Computed properties of Ta8Ru3Zn (P4/mmm)

This crystal was modelled from Zr8Ru3Zn (P4/mmm; itself a constructed crystal) by replacing Zr by Ta.

How was it computed?
We optimised the atoms and lattice with plane-wave PBEsol, keeping the symmetry. For comparison we relaxed it with the hybrid HSE06, the machine-learned potential MACE-MPA-0 and r2SCAN.

Computing times, on virtual CPUs of a shared AMD EPYC server
Method | k-points | One run
PBEsol | 9×9×2 | 29 s on 1 CPU
r2SCAN | 9×9×2 | 37 s on 1 CPU
HSE06 | 9×9×2 | 46 s on 8 CPUs
MACE-MPA-0 | n/a | under 1 s on 1 CPU
One run is the wall time to compute the 12-atom cell from scratch, at fixed geometry with those k-points, plus any analysis of its bands, orbitals and charges, which differs between methods.

HSE06 tends to make a metal's bands too wide and its moments too large, so a GGA is often nearer to measurement. The density of states is a broadened average over interpolated bands, and can be 20% or more from the value at the Fermi level itself.

Where are the atoms?
{"space_group": "P4/mmm (No. 123)", "abc_angstrom": [3.201, 3.201, 18.994], "angles": [90, 90, 90], "sites": [["Zn", "1b", 0, 0, 0.5], ["Ta", "2g", 0, 0, 0.1705], ["Ta", "2g", 0, 0, 0.3351], ["Ta", "2h", 0.5, 0.5, 0.082], ["Ta", "2h", 0.5, 0.5, 0.4217], ["Ru", "1a", 0, 0, 0], ["Ru", "2h", 0.5, 0.5, 0.2515]]}

What is known of its stability?
At 0 K, PBEsol finds no imaginary vibration at the zone centre, though MACE-MPA-0 finds it unstable, with imaginary vibration in a supercell of 48 atoms (down to 34i cm⁻¹).

What does the calculation predict?
Property | PBEsol | HSE06 | MACE-MPA-0 | r2SCAN
Formation energy (eV/atom) | −0.171 | −0.290 | −0.190 | −0.217
Volume per atom (Å³) | 16.22 | 16.48 | 16.67 | 16.50
Bulk modulus (GPa) | 236 | 236 | 229 | 231
Density of states within 0.4 eV of E_F (states/eV per atom) | 0.74 | 0.57 | n/a | 0.72
Shear modulus (GPa) | 60 | 79 | 60 | 51
Highest phonon at Γ (cm⁻¹) | 218 | 217 | 181 | 215

It has no band gap in PBEsol, and the states at the Fermi level are mainly Ta d and Ru d. It has none in HSE06 either.